Relaxed surfaces of Cs2PbTe4 (Pnma)

Miller indices refer to the conventional cell with roughly a = 12.7 Å, b = 12.1 Å, c = 7.8 Å. A slab's termination, or an adsorbate's site, needn't be the most stable one. Unless it was free, the lattice is the bulk crystal's, which may come from another functional.

A (100) slab (8 Cs, 4 Pb and 16 Te atoms), relaxed in r2SCAN+rVV10:
28
Lattice="7.6371 0 0 0 12.0908 0 0 0 28.5553" pbc="T T F"
Te 5.63 3.023 8.254
Cs 6.908 6.522 9.282
Cs 6.908 11.614 9.282
Te 0.415 3.023 9.681
Te 3.184 6.851 10.161
Te 3.184 11.285 10.161
Pb 3.505 3.023 10.29
Pb 4.004 9.068 11.928
Te 4.577 0.807 12.045
Te 4.577 5.239 12.045
Te 6.954 9.068 12.86
Cs 0.873 0.661 12.975
Cs 0.873 5.384 12.975
Te 1.872 9.068 14.126
Te 5.691 3.023 14.429
Cs 4.692 6.707 15.58
Cs 4.692 11.429 15.58
Te 3.136 3.023 15.696
Te 0.758 6.852 16.51
Te 0.758 11.284 16.51
Pb 0.185 3.023 16.627
Pb 7.324 9.068 18.265
Te 7.002 0.805 18.394
Te 7.002 5.24 18.394
Te 4.233 9.068 18.874
Cs 3.09 0.477 19.274
Cs 3.09 5.569 19.274
Te 1.811 9.068 20.301

A (201) slab (24 Cs, 12 Pb and 48 Te atoms), relaxed in r2SCAN+rVV10 with the first 33 atoms held:
84
Lattice="12.0908 0 0 0 19.9163 0 0 0 30.8026" pbc="T T F"
Te 3.023 18.311 12.641
Te 9.068 13.473 12.811
Pb 3.023 9.321 13.091
Te 6.818 8.796 13.253
Te 11.318 8.796 13.253
Te 0.773 11.121 13.797
Te 5.272 11.121 13.797
Pb 9.068 10.595 13.959
Te 3.023 6.443 14.239
Te 9.068 1.605 14.409
Te 6.818 16.925 14.783
Te 11.318 16.925 14.783
Te 3.023 3.692 14.997
Te 3.023 13.685 14.968
Cs 6.706 5.224 15.077
Cs 11.43 5.224 15.077
Pb 3.023 16.673 15.272
Cs 0.661 0.566 15.46
Cs 5.384 0.566 15.46
Cs 6.706 13.493 16.491
Cs 11.43 13.493 16.491
Pb 9.068 17.302 16.679
Cs 0.661 8.835 16.874
Cs 5.384 8.835 16.874
Te 9.068 0.374 16.983
Te 9.068 10.367 16.954
Te 0.773 17.05 17.168
Te 5.272 17.05 17.168
Te 3.023 12.454 17.542
Te 9.068 7.616 17.712
Pb 3.023 3.464 17.992
Te 6.818 2.938 18.154
Te 11.318 2.938 18.154
Pb 3.023 15.034 8.142
Te 6.894 14.595 8.336
Te 11.243 14.595 8.336
Te 0.829 16.792 8.847
Te 5.216 16.792 8.847
Pb 9.068 16.473 8.952
Te 3.023 12.124 9.112
Te 9.068 7.606 9.59
Te 6.826 2.779 9.901
Te 11.31 2.779 9.901
Te 3.023 19.38 10.018
Te 3.023 9.506 10.141
Cs 6.668 11.019 10.107
Cs 11.468 11.019 10.107
Pb 3.023 2.443 10.171
Cs 0.516 6.372 10.509
Cs 5.53 6.372 10.509
Cs 6.609 19.25 11.608
Cs 11.527 19.25 11.608
Pb 9.068 3.292 11.762
Te 9.068 6.363 12.033
Cs 0.608 14.66 11.996
Cs 5.438 14.66 11.996
Te 9.068 16.197 11.969
Te 0.857 2.911 12.185
Te 5.189 2.911 12.185
Te 0.757 5.288 18.653
Te 5.288 5.288 18.653
Pb 9.068 4.742 18.798
Te 3.023 0.519 19.252
Te 9.068 15.726 19.417
Te 6.889 11.12 19.717
Te 11.247 11.12 19.717
Te 3.023 7.689 19.906
Te 3.023 17.68 19.884
Cs 6.671 19.238 19.932
Cs 11.466 19.238 19.932
Pb 3.023 10.754 20.185
Cs 0.556 14.684 20.341
Cs 5.49 14.684 20.341
Cs 6.585 7.678 21.376
Cs 11.551 7.678 21.376
Cs 0.622 3.109 21.719
Cs 5.423 3.109 21.719
Pb 9.068 11.561 21.732
Te 9.068 4.43 21.786
Te 0.764 11.246 22.032
Te 5.281 11.246 22.032
Te 9.068 14.493 21.969
Te 9.068 1.718 22.203
Te 3.023 6.412 22.334

A (301) slab (24 Cs, 12 Pb and 48 Te atoms), relaxed in r2SCAN+rVV10 with the first 28 atoms held:
84
Lattice="12.0908 0 0 0 26.2352 0 0 0 27.0348" pbc="T T F"
Te 3.023 19.844 11.911
Te 6.818 23.062 12.334
Te 11.318 23.062 12.334
Te 9.068 1.412 12.825
Pb 3.023 22.723 12.767
Cs 0.661 14.723 12.877
Cs 5.384 14.723 12.877
Te 6.818 8.692 13.033
Te 11.318 8.692 13.033
Pb 3.023 9.238 12.972
Te 9.068 16.214 13.242
Cs 6.706 19.371 13.371
Cs 11.43 19.371 13.371
Te 9.068 13.37 13.472
Te 3.023 6.196 13.563
Cs 0.661 0.194 13.664
Cs 5.384 0.194 13.664
Te 3.023 3.352 13.793
Te 0.773 10.874 14.002
Te 5.272 10.874 14.002
Pb 9.068 10.328 14.063
Cs 6.706 4.842 14.158
Cs 11.43 4.842 14.158
Te 3.023 18.154 14.21
Pb 9.068 23.078 14.268
Te 0.773 22.739 14.7
Te 5.272 22.739 14.7
Te 9.068 25.957 15.124
Te 3.023 0.22 8.094
Te 6.809 3.414 8.654
Te 11.327 3.414 8.654
Pb 3.023 3.058 8.886
Te 9.068 8.24 9.231
Pb 3.023 15.799 9.168
Cs 0.426 21.311 9.2
Cs 5.619 21.311 9.2
Te 6.858 15.396 9.261
Te 11.278 15.396 9.261
Te 3.023 12.772 9.546
Te 9.068 22.953 9.551
Cs 6.6 25.962 9.68
Cs 11.536 25.962 9.68
Cs 0.527 6.815 9.905
Cs 5.518 6.815 9.905
Te 3.023 10.016 10.106
Te 9.068 20.173 10.089
Te 0.863 17.439 10.222
Te 5.183 17.439 10.222
Pb 9.068 17.085 10.28
Te 3.023 24.714 10.326
Cs 6.675 11.478 10.38
Cs 11.462 11.478 10.38
Pb 9.068 3.57 10.548
Te 0.857 3.129 10.959
Te 5.188 3.129 10.959
Te 9.068 6.54 11.383
Te 3.023 13.026 15.652
Te 6.902 16.437 16.076
Te 11.234 16.437 16.076
Pb 3.023 15.996 16.487
Cs 0.629 8.087 16.654
Cs 5.416 8.087 16.654
Te 9.068 21.087 16.709
Te 6.908 2.126 16.813
Te 11.228 2.126 16.813
Pb 3.023 2.481 16.754
Te 9.068 9.55 16.928
Te 3.023 25.628 16.945
Cs 6.573 12.751 17.13
Cs 11.564 12.751 17.13
Cs 0.555 19.839 17.355
Cs 5.49 19.839 17.355
Te 9.068 6.794 17.489
Te 3.023 22.848 17.484
Te 0.813 4.17 17.774
Te 5.233 4.17 17.774
Te 3.023 11.325 17.804
Cs 6.472 24.49 17.835
Cs 11.665 24.49 17.835
Pb 9.068 3.766 17.867
Pb 9.068 16.508 18.149
Te 0.763 16.151 18.381
Te 5.282 16.151 18.381
Te 9.068 19.345 18.941

A (101) slab (16 Cs, 8 Pb and 32 Te atoms), relaxed in r2SCAN+rVV10:
56
Lattice="12.0908 0 0 0 14.889 0 0 0 32.3842" pbc="T T F"
Te 3.023 9.662 8.206
Cs 6.478 9.202 9.465
Cs 11.658 9.202 9.465
Te 9.068 6.013 9.976
Te 3.023 7.667 10.063
Cs 0.471 5.037 11.299
Cs 5.574 5.037 11.299
Te 6.797 1.408 11.805
Te 11.339 1.408 11.805
Pb 3.023 1.263 12.212
Te 9.068 5.516 12.677
Te 0.753 10.685 12.795
Te 5.292 10.685 12.795
Pb 3.023 8.754 12.854
Te 6.853 8.319 13.136
Te 11.283 8.319 13.136
Te 3.023 13.32 13.116
Pb 9.068 10.274 13.161
Pb 9.068 2.525 13.358
Te 0.839 2.335 13.948
Te 5.206 2.335 13.948
Cs 6.628 13.724 14.647
Cs 11.508 13.724 14.647
Te 3.023 6.368 14.789
Cs 6.702 5.395 15.896
Cs 11.434 5.395 15.896
Te 3.023 13.068 15.939
Te 9.068 10.985 16.101
Te 3.023 3.904 16.284
Te 9.068 1.821 16.445
Cs 0.657 9.494 16.489
Cs 5.388 9.494 16.489
Te 9.068 8.521 17.595
Cs 0.583 1.164 17.738
Cs 5.463 1.164 17.738
Te 6.885 12.554 18.436
Te 11.251 12.554 18.436
Pb 3.023 12.364 19.026
Pb 3.023 4.615 19.224
Te 0.807 6.57 19.248
Te 5.238 6.57 19.248
Te 9.068 1.569 19.268
Pb 9.068 6.135 19.53
Te 6.799 4.204 19.589
Te 11.338 4.204 19.589
Te 3.023 9.373 19.707
Pb 9.068 13.626 20.172
Te 0.752 13.481 20.58
Te 5.294 13.481 20.58
Cs 6.517 9.852 21.085
Cs 11.619 9.852 21.085
Te 9.068 7.222 22.321
Te 3.023 8.876 22.408
Cs 0.433 5.687 22.919
Cs 5.613 5.687 22.919
Te 9.068 5.227 24.178
